Relaxed crystal structures

Ba4InI3 (P2/c), relaxed in r2SCAN+rVV10:
{"group": "P2/c", "cell": {"a": 8.672, "b": 10.035, "c": 8.646, "beta": 109.12}, "sites": [["Ba", "4g", 0.239, 0.1162, 0.0036], ["Ba", "4g", 0.2353, 0.3645, 0.485], ["In", "2e", 0, 0.127, 0.25], ["I", "2e", 0, 0.6241, 0.25], ["I", "2f", 0.5, 0.3867, 0.25], ["I", "2f", 0.5, 0.8629, 0.25]]}

Ba4InI3 (Pm-3m), relaxed in r2SCAN+rVV10:
{"group": "Pm-3m", "cell": {"a": 7.009}, "sites": [["In", "1a", 0, 0, 0], ["Ba", "3d", 0.5, 0, 0], ["Ba", "1b", 0.5, 0.5, 0.5], ["I", "3c", 0, 0.5, 0.5]]}

HfTiInN (P-3m1), relaxed in r2SCAN+rVV10:
{"group": "P-3m1", "cell": {"a": 3.153, "c": 14.335}, "sites": [["Hf", "2d", "1/3", "2/3", 0.0891], ["Ti", "2d", "1/3", "2/3", 0.4257], ["In", "2d", "1/3", "2/3", 0.7378], ["N", "1a", 0, 0, 0], ["N", "1b", 0, 0, 0.5]]}

HfTiCdN (P-3m1), no spin, relaxed in r2SCAN+rVV10:
{"group": "P-3m1", "cell": {"a": 3.143, "c": 14.383}, "sites": [["Hf", "2d", "1/3", "2/3", 0.0875], ["Ti", "2d", "1/3", "2/3", 0.4267], ["Cd", "2d", "1/3", "2/3", 0.739], ["N", "1a", 0, 0, 0], ["N", "1b", 0, 0, 0.5]]}
